Relaxed structures from a DFT study of atomic H adsorbed on Mo(110) precovered with 8.0 H per nm²

They can include metastable forms and reference structures, such as a clean host or a free molecule. Learned potentials proposed many of the starting structures, and made any amorphous part.

A slab (H9Mo64), relaxed in rev-vdW-DF2 with the first 32 atoms held:
73
Lattice="10.9074 0 0 -3.6358 10.2836 0 0 0 22.5" pbc="T T F"
Mo 0 0 6
Mo 2.727 0 6
Mo 5.454 0 6
Mo 8.181 0 6
Mo -0.909 2.571 6
Mo 1.818 2.571 6
Mo 4.545 2.571 6
Mo 7.272 2.571 6
Mo -1.818 5.142 6
Mo 0.909 5.142 6
Mo 3.636 5.142 6
Mo 6.363 5.142 6
Mo -2.727 7.713 6
Mo 0 7.713 6
Mo 2.727 7.713 6
Mo 5.454 7.713 6
Mo 0.909 1.285 8.226
Mo 3.636 1.285 8.226
Mo 6.363 1.285 8.226
Mo 9.089 1.285 8.226
Mo 0 3.856 8.226
Mo 2.727 3.856 8.226
Mo 5.454 3.856 8.226
Mo 8.181 3.856 8.226
Mo -0.909 6.427 8.226
Mo 1.818 6.427 8.226
Mo 4.545 6.427 8.226
Mo 7.272 6.427 8.226
Mo -1.818 8.998 8.226
Mo 0.909 8.998 8.226
Mo 3.636 8.998 8.226
Mo 6.363 8.998 8.226
Mo -0.901 10.281 10.449
Mo -0.903 2.566 10.462
Mo 1.825 2.568 10.452
Mo 4.544 2.567 10.465
Mo 7.277 2.566 10.458
Mo -1.815 5.134 10.465
Mo 0.916 5.139 10.456
Mo 3.638 5.138 10.466
Mo 6.37 5.139 10.453
Mo -2.726 7.708 10.467
Mo 0.01 7.708 10.452
Mo 2.729 7.703 10.463
Mo 5.461 7.708 10.454
Mo -3.633 10.28 10.464
Mo 1.819 10.28 10.468
Mo 4.553 10.279 10.459
Mo 0.952 1.254 12.615
Mo 3.631 1.274 12.64
Mo 6.382 1.284 12.631
Mo 0.038 3.823 12.611
Mo 2.722 3.846 12.64
Mo 5.499 3.83 12.618
Mo 8.171 3.843 12.642
Mo -0.863 6.399 12.618
Mo 1.82 6.419 12.64
Mo 4.59 6.409 12.619
Mo 7.275 6.407 12.643
Mo -1.77 8.972 12.616
Mo 0.894 8.984 12.636
Mo 3.692 8.958 12.632
Mo 6.387 8.966 12.642
Mo 9.109 1.263 12.666
H 10.417 0.349 13.728
H 4.927 0.357 13.714
H 7.664 0.369 13.731
H 4.033 2.925 13.713
H 9.481 2.924 13.723
H 3.127 5.498 13.717
H 8.584 5.495 13.721
H 2.209 8.073 13.716
H 7.69 8.053 13.723

A slab (H9Mo64), relaxed in rev-vdW-DF2 with the first 32 atoms held:
73
Lattice="10.9074 0 0 -3.6358 10.2836 0 0 0 22.5" pbc="T T F"
Mo 0 0 6
Mo 2.727 0 6
Mo 5.454 0 6
Mo 8.181 0 6
Mo -0.909 2.571 6
Mo 1.818 2.571 6
Mo 4.545 2.571 6
Mo 7.272 2.571 6
Mo -1.818 5.142 6
Mo 0.909 5.142 6
Mo 3.636 5.142 6
Mo 6.363 5.142 6
Mo -2.727 7.713 6
Mo 0 7.713 6
Mo 2.727 7.713 6
Mo 5.454 7.713 6
Mo 0.909 1.285 8.226
Mo 3.636 1.285 8.226
Mo 6.363 1.285 8.226
Mo 9.089 1.285 8.226
Mo 0 3.856 8.226
Mo 2.727 3.856 8.226
Mo 5.454 3.856 8.226
Mo 8.181 3.856 8.226
Mo -0.909 6.427 8.226
Mo 1.818 6.427 8.226
Mo 4.545 6.427 8.226
Mo 7.272 6.427 8.226
Mo -1.818 8.998 8.226
Mo 0.909 8.998 8.226
Mo 3.636 8.998 8.226
Mo 6.363 8.998 8.226
Mo -0.9 2.565 10.452
Mo 1.822 2.564 10.467
Mo 4.551 2.566 10.456
Mo 7.276 2.568 10.467
Mo -1.814 5.14 10.466
Mo 0.916 5.139 10.458
Mo 3.639 5.139 10.472
Mo 6.37 5.138 10.456
Mo -2.721 7.708 10.453
Mo 0.002 7.711 10.467
Mo 2.731 7.707 10.458
Mo 5.461 7.71 10.467
Mo -3.632 10.281 10.472
Mo -0.902 10.28 10.454
Mo 1.821 10.28 10.466
Mo 4.554 10.277 10.452
Mo 0.908 1.298 12.617
Mo 6.367 1.283 12.62
Mo 0.039 3.826 12.646
Mo 2.739 3.837 12.639
Mo 5.527 3.804 12.648
Mo 8.185 3.854 12.62
Mo -0.913 6.431 12.617
Mo 4.568 6.423 12.638
Mo -1.771 8.965 12.646
Mo 0.905 9.001 12.617
Mo 3.676 8.971 12.646
Mo 6.352 8.997 12.617
Mo 3.685 1.255 12.652
Mo 9.138 1.25 12.654
Mo 1.842 6.41 12.668
Mo 7.317 6.391 12.652
H 2.219 0.36 13.717
H 7.677 0.359 13.725
H 4.049 2.914 13.73
H 9.491 2.926 13.725
H 0.386 5.51 13.722
H 3.118 5.509 13.741
H 5.875 5.497 13.73
H 2.206 8.084 13.722
H 7.672 8.073 13.717

A slab (H9Mo64), relaxed in rev-vdW-DF2 with the first 32 atoms held:
73
Lattice="10.9074 0 0 -3.6358 10.2836 0 0 0 22.5" pbc="T T F"
Mo 0 0 6
Mo 2.727 0 6
Mo 5.454 0 6
Mo 8.181 0 6
Mo -0.909 2.571 6
Mo 1.818 2.571 6
Mo 4.545 2.571 6
Mo 7.272 2.571 6
Mo -1.818 5.142 6
Mo 0.909 5.142 6
Mo 3.636 5.142 6
Mo 6.363 5.142 6
Mo -2.727 7.713 6
Mo 0 7.713 6
Mo 2.727 7.713 6
Mo 5.454 7.713 6
Mo 0.909 1.285 8.226
Mo 3.636 1.285 8.226
Mo 6.363 1.285 8.226
Mo 9.089 1.285 8.226
Mo 0 3.856 8.226
Mo 2.727 3.856 8.226
Mo 5.454 3.856 8.226
Mo 8.181 3.856 8.226
Mo -0.909 6.427 8.226
Mo 1.818 6.427 8.226
Mo 4.545 6.427 8.226
Mo 7.272 6.427 8.226
Mo -1.818 8.998 8.226
Mo 0.909 8.998 8.226
Mo 3.636 8.998 8.226
Mo 6.363 8.998 8.226
Mo 2.737 0.002 10.463
Mo -0.9 2.562 10.452
Mo 1.827 2.563 10.457
Mo 4.548 2.565 10.457
Mo 7.279 2.571 10.46
Mo -1.812 5.138 10.464
Mo 0.921 5.141 10.459
Mo 3.645 5.138 10.47
Mo 6.37 5.136 10.457
Mo -2.716 7.704 10.451
Mo 0.006 7.703 10.459
Mo 2.734 7.705 10.456
Mo 5.464 7.707 10.458
Mo -3.631 10.28 10.47
Mo 1.828 10.281 10.464
Mo 4.553 10.28 10.462
Mo 0.943 1.289 12.635
Mo 3.653 1.279 12.641
Mo 6.363 1.288 12.642
Mo 0.024 3.829 12.637
Mo 2.757 3.815 12.621
Mo 5.514 3.821 12.619
Mo 8.182 3.856 12.607
Mo -0.89 6.426 12.611
Mo 1.839 6.422 12.64
Mo 4.549 6.44 12.644
Mo -1.759 8.938 12.636
Mo 0.954 8.966 12.626
Mo 3.685 8.965 12.616
Mo 6.376 8.978 12.634
Mo 9.117 1.269 12.663
Mo 7.321 6.397 12.65
H 2.232 0.344 13.715
H 4.937 0.365 13.741
H 7.674 0.368 13.72
H 10.409 0.362 13.726
H 9.466 2.95 13.735
H 0.402 5.501 13.714
H 3.13 5.495 13.724
H 5.869 5.509 13.716
H 7.67 8.06 13.741

A slab (H9Mo64), relaxed in rev-vdW-DF2 with the first 32 atoms held:
73
Lattice="10.9074 0 0 -3.6358 10.2836 0 0 0 22.5" pbc="T T F"
Mo 0 0 6
Mo 2.727 0 6
Mo 5.454 0 6
Mo 8.181 0 6
Mo -0.909 2.571 6
Mo 1.818 2.571 6
Mo 4.545 2.571 6
Mo 7.272 2.571 6
Mo -1.818 5.142 6
Mo 0.909 5.142 6
Mo 3.636 5.142 6
Mo 6.363 5.142 6
Mo -2.727 7.713 6
Mo 0 7.713 6
Mo 2.727 7.713 6
Mo 5.454 7.713 6
Mo 0.909 1.285 8.226
Mo 3.636 1.285 8.226
Mo 6.363 1.285 8.226
Mo 9.089 1.285 8.226
Mo 0 3.856 8.226
Mo 2.727 3.856 8.226
Mo 5.454 3.856 8.226
Mo 8.181 3.856 8.226
Mo -0.909 6.427 8.226
Mo 1.818 6.427 8.226
Mo 4.545 6.427 8.226
Mo 7.272 6.427 8.226
Mo -1.818 8.998 8.226
Mo 0.909 8.998 8.226
Mo 3.636 8.998 8.226
Mo 6.363 8.998 8.226
Mo 7.277 2.566 10.45
Mo 8.188 0.001 10.457
Mo 1.823 2.566 10.454
Mo 4.549 2.564 10.464
Mo 9.996 2.566 10.462
Mo -1.815 5.143 10.457
Mo 0.909 5.14 10.454
Mo 3.639 5.134 10.465
Mo 6.373 5.141 10.457
Mo -2.724 7.704 10.467
Mo 0.005 7.712 10.459
Mo 2.727 7.71 10.462
Mo 5.464 7.708 10.451
Mo -3.633 10.281 10.468
Mo -0.902 10.281 10.461
Mo 1.813 10.281 10.459
Mo 0.898 1.31 12.637
Mo 6.402 1.265 12.638
Mo 9.095 1.276 12.623
Mo 0.039 3.839 12.592
Mo 8.189 3.837 12.65
Mo 2.712 3.855 12.639
Mo 5.468 3.852 12.608
Mo -0.866 6.392 12.623
Mo 1.82 6.423 12.647
Mo 4.583 6.407 12.624
Mo 7.268 6.413 12.647
Mo -1.759 8.965 12.631
Mo 0.933 8.978 12.637
Mo 3.68 8.955 12.613
Mo 6.342 8.983 12.639
Mo 3.651 1.273 12.668
H 2.197 0.387 13.724
H 4.958 0.367 13.737
H 10.386 0.358 13.716
H 4.017 2.94 13.722
H 3.125 5.504 13.725
H 8.57 5.486 13.735
H 2.213 8.068 13.743
H 7.657 8.07 13.717
H 7.829 2.176 13.77

A slab (H10Mo64), relaxed in rev-vdW-DF2 with the first 32 atoms held:
74
Lattice="10.9074 0 0 -3.6358 10.2836 0 0 0 20" pbc="T T F"
Mo 0 0 6
Mo 2.727 0 6
Mo 5.454 0 6
Mo 8.181 0 6
Mo -0.909 2.571 6
Mo 1.818 2.571 6
Mo 4.545 2.571 6
Mo 7.272 2.571 6
Mo -1.818 5.142 6
Mo 0.909 5.142 6
Mo 3.636 5.142 6
Mo 6.363 5.142 6
Mo -2.727 7.713 6
Mo 0 7.713 6
Mo 2.727 7.713 6
Mo 5.454 7.713 6
Mo 0.909 1.285 8.226
Mo 3.636 1.285 8.226
Mo 6.363 1.285 8.226
Mo 9.089 1.285 8.226
Mo 0 3.856 8.226
Mo 2.727 3.856 8.226
Mo 5.454 3.856 8.226
Mo 8.181 3.856 8.226
Mo -0.909 6.427 8.226
Mo 1.818 6.427 8.226
Mo 4.545 6.427 8.226
Mo 7.272 6.427 8.226
Mo -1.818 8.998 8.226
Mo 0.909 8.998 8.226
Mo 3.636 8.998 8.226
Mo 6.363 8.998 8.226
Mo 2.72 0.001 10.458
Mo 5.46 0.002 10.457
Mo -0.901 2.565 10.45
Mo 1.816 2.562 10.459
Mo 4.547 2.572 10.459
Mo 7.272 2.569 10.464
Mo 0.908 5.134 10.464
Mo 3.644 5.136 10.455
Mo 6.361 5.142 10.465
Mo 9.09 5.136 10.456
Mo -2.728 7.716 10.454
Mo -0.004 7.712 10.462
Mo 2.74 7.712 10.451
Mo 5.458 7.71 10.464
Mo -3.632 10.283 10.463
Mo 4.549 10.282 10.468
Mo 3.677 1.255 12.633
Mo 6.373 1.267 12.62
Mo 9.075 1.317 12.632
Mo 8.222 3.839 12.603
Mo -0.011 3.866 12.642
Mo 2.728 3.869 12.631
Mo -0.903 6.428 12.646
Mo 1.825 6.436 12.625
Mo 7.306 6.421 12.615
Mo 6.405 8.932 12.636
Mo -1.799 8.981 12.643
Mo 0.947 8.963 12.622
Mo 3.602 8.988 12.649
Mo 0.928 1.282 12.666
Mo 5.453 3.837 12.676
Mo 4.512 6.43 12.653
H 2.225 0.37 13.737
H 7.663 0.358 13.721
H 10.387 0.373 13.698
H 1.284 2.953 13.738
H 6.907 4.763 13.701
H 0.39 5.513 13.735
H -0.523 8.073 13.746
H 4.907 8.067 13.743
H 5.109 2.166 13.763
H 4.173 4.76 13.764

A slab (H10Mo64), relaxed in rev-vdW-DF2 with the first 32 atoms held:
74
Lattice="10.9074 0 0 -3.6358 10.2836 0 0 0 20" pbc="T T F"
Mo 0 0 6
Mo 2.727 0 6
Mo 5.454 0 6
Mo 8.181 0 6
Mo -0.909 2.571 6
Mo 1.818 2.571 6
Mo 4.545 2.571 6
Mo 7.272 2.571 6
Mo -1.818 5.142 6
Mo 0.909 5.142 6
Mo 3.636 5.142 6
Mo 6.363 5.142 6
Mo -2.727 7.713 6
Mo 0 7.713 6
Mo 2.727 7.713 6
Mo 5.454 7.713 6
Mo 0.909 1.285 8.226
Mo 3.636 1.285 8.226
Mo 6.363 1.285 8.226
Mo 9.089 1.285 8.226
Mo 0 3.856 8.226
Mo 2.727 3.856 8.226
Mo 5.454 3.856 8.226
Mo 8.181 3.856 8.226
Mo -0.909 6.427 8.226
Mo 1.818 6.427 8.226
Mo 4.545 6.427 8.226
Mo 7.272 6.427 8.226
Mo -1.818 8.998 8.226
Mo 0.909 8.998 8.226
Mo 3.636 8.998 8.226
Mo 6.363 8.998 8.226
Mo 4.556 2.563 10.449
Mo -0.903 2.566 10.454
Mo 1.821 2.567 10.464
Mo 7.275 2.565 10.469
Mo -1.814 5.136 10.47
Mo 0.916 5.137 10.457
Mo 3.64 5.14 10.463
Mo 6.372 5.139 10.457
Mo -2.722 7.709 10.462
Mo 0.007 7.711 10.469
Mo 2.734 7.708 10.454
Mo 5.457 7.712 10.464
Mo -3.634 10.281 10.463
Mo -0.903 10.276 10.456
Mo 1.825 10.282 10.468
Mo 4.551 10.28 10.452
Mo 0.912 1.284 12.619
Mo 3.678 1.255 12.648
Mo 6.353 1.292 12.615
Mo 9.138 1.255 12.645
Mo 0.076 3.807 12.649
Mo 2.738 3.849 12.621
Mo 5.495 3.825 12.649
Mo 8.196 3.844 12.635
Mo 1.89 6.373 12.649
Mo 4.547 6.426 12.619
Mo 0.926 8.987 12.635
Mo 3.681 8.963 12.646
Mo 6.362 8.999 12.615
Mo -0.872 6.401 12.662
Mo 7.285 6.411 12.664
Mo -1.799 8.99 12.664
H 2.21 0.373 13.729
H 7.671 0.359 13.712
H 4.045 2.923 13.726
H 9.503 2.91 13.725
H 0.435 5.477 13.739
H 5.839 5.504 13.729
H 8.57 5.51 13.739
H -0.521 8.08 13.74
H 2.242 8.067 13.726
H 7.649 8.089 13.724

A slab (H10Mo64), relaxed in rev-vdW-DF2 with the first 32 atoms held:
74
Lattice="10.9074 0 0 -3.6358 10.2836 0 0 0 20" pbc="T T F"
Mo 0 0 6
Mo 2.727 0 6
Mo 5.454 0 6
Mo 8.181 0 6
Mo -0.909 2.571 6
Mo 1.818 2.571 6
Mo 4.545 2.571 6
Mo 7.272 2.571 6
Mo -1.818 5.142 6
Mo 0.909 5.142 6
Mo 3.636 5.142 6
Mo 6.363 5.142 6
Mo -2.727 7.713 6
Mo 0 7.713 6
Mo 2.727 7.713 6
Mo 5.454 7.713 6
Mo 0.909 1.285 8.226
Mo 3.636 1.285 8.226
Mo 6.363 1.285 8.226
Mo 9.089 1.285 8.226
Mo 0 3.856 8.226
Mo 2.727 3.856 8.226
Mo 5.454 3.856 8.226
Mo 8.181 3.856 8.226
Mo -0.909 6.427 8.226
Mo 1.818 6.427 8.226
Mo 4.545 6.427 8.226
Mo 7.272 6.427 8.226
Mo -1.818 8.998 8.226
Mo 0.909 8.998 8.226
Mo 3.636 8.998 8.226
Mo 6.363 8.998 8.226
Mo 7.278 2.564 10.449
Mo 0.007 7.712 10.447
Mo 5.451 0.001 10.466
Mo -0.902 2.568 10.462
Mo 1.827 2.57 10.458
Mo 4.547 2.567 10.459
Mo -1.815 5.14 10.457
Mo 0.914 5.14 10.463
Mo 3.638 5.139 10.46
Mo 6.37 5.138 10.462
Mo -2.718 7.711 10.462
Mo 2.731 7.706 10.467
Mo 5.46 7.705 10.466
Mo -3.621 10.275 10.453
Mo -0.906 10.281 10.459
Mo 4.554 10.282 10.466
Mo 0.944 1.239 12.636
Mo 3.665 1.272 12.637
Mo 6.4 1.282 12.634
Mo 9.089 1.284 12.637
Mo 5.512 3.809 12.633
Mo 8.226 3.805 12.638
Mo -0.008 3.857 12.597
Mo -0.878 6.415 12.628
Mo 1.808 6.436 12.635
Mo 7.306 6.391 12.642
Mo -1.789 8.975 12.607
Mo 0.899 8.996 12.632
Mo 6.437 8.961 12.645
Mo 2.74 3.849 12.659
Mo 4.587 6.403 12.658
Mo 3.671 8.965 12.665
H 4.956 0.356 13.712
H 7.663 0.381 13.746
H 10.403 0.369 13.731
H 1.288 2.932 13.701
H 4.038 2.942 13.734
H 3.102 5.516 13.722
H 5.868 5.487 13.743
H 8.627 5.473 13.722
H 2.183 8.098 13.736
H 4.977 8.065 13.738

A slab (H10Mo64), relaxed in rev-vdW-DF2 with the first 32 atoms held:
74
Lattice="10.9074 0 0 -3.6358 10.2836 0 0 0 20" pbc="T T F"
Mo 0 0 6
Mo 2.727 0 6
Mo 5.454 0 6
Mo 8.181 0 6
Mo -0.909 2.571 6
Mo 1.818 2.571 6
Mo 4.545 2.571 6
Mo 7.272 2.571 6
Mo -1.818 5.142 6
Mo 0.909 5.142 6
Mo 3.636 5.142 6
Mo 6.363 5.142 6
Mo -2.727 7.713 6
Mo 0 7.713 6
Mo 2.727 7.713 6
Mo 5.454 7.713 6
Mo 0.909 1.285 8.226
Mo 3.636 1.285 8.226
Mo 6.363 1.285 8.226
Mo 9.089 1.285 8.226
Mo 0 3.856 8.226
Mo 2.727 3.856 8.226
Mo 5.454 3.856 8.226
Mo 8.181 3.856 8.226
Mo -0.909 6.427 8.226
Mo 1.818 6.427 8.226
Mo 4.545 6.427 8.226
Mo 7.272 6.427 8.226
Mo -1.818 8.998 8.226
Mo 0.909 8.998 8.226
Mo 3.636 8.998 8.226
Mo 6.363 8.998 8.226
Mo -0.001 0.009 10.455
Mo 5.46 0.003 10.462
Mo 8.173 0 10.455
Mo 1.816 2.573 10.469
Mo 4.552 2.572 10.457
Mo 7.271 2.564 10.463
Mo 9.994 2.571 10.456
Mo -1.809 5.135 10.455
Mo 0.903 5.144 10.455
Mo 3.633 5.142 10.46
Mo 6.369 5.14 10.462
Mo -2.724 7.706 10.465
Mo 0.008 7.711 10.46
Mo 2.724 7.712 10.452
Mo 5.453 7.71 10.463
Mo -0.907 10.277 10.457
Mo 0.904 1.27 12.623
Mo 3.639 1.279 12.65
Mo 6.375 1.268 12.647
Mo 0.01 3.842 12.646
Mo 2.745 3.852 12.614
Mo 5.44 3.861 12.635
Mo 8.182 3.879 12.643
Mo 1.829 6.424 12.648
Mo 4.564 6.421 12.647
Mo 7.261 6.436 12.621
Mo -1.825 9.013 12.641
Mo 0.919 8.988 12.623
Mo 3.61 9.003 12.648
Mo 6.397 8.983 12.625
Mo 9.123 1.252 12.651
Mo -0.915 6.428 12.651
H 2.196 0.377 13.746
H 4.019 2.942 13.736
H 6.748 2.95 13.718
H 1.435 4.774 13.727
H 8.556 5.53 13.747
H 5.993 7.34 13.744
H -0.528 8.074 13.73
H 7.657 0.356 13.758
H -0.381 2.189 13.751
H 3.263 7.332 13.751
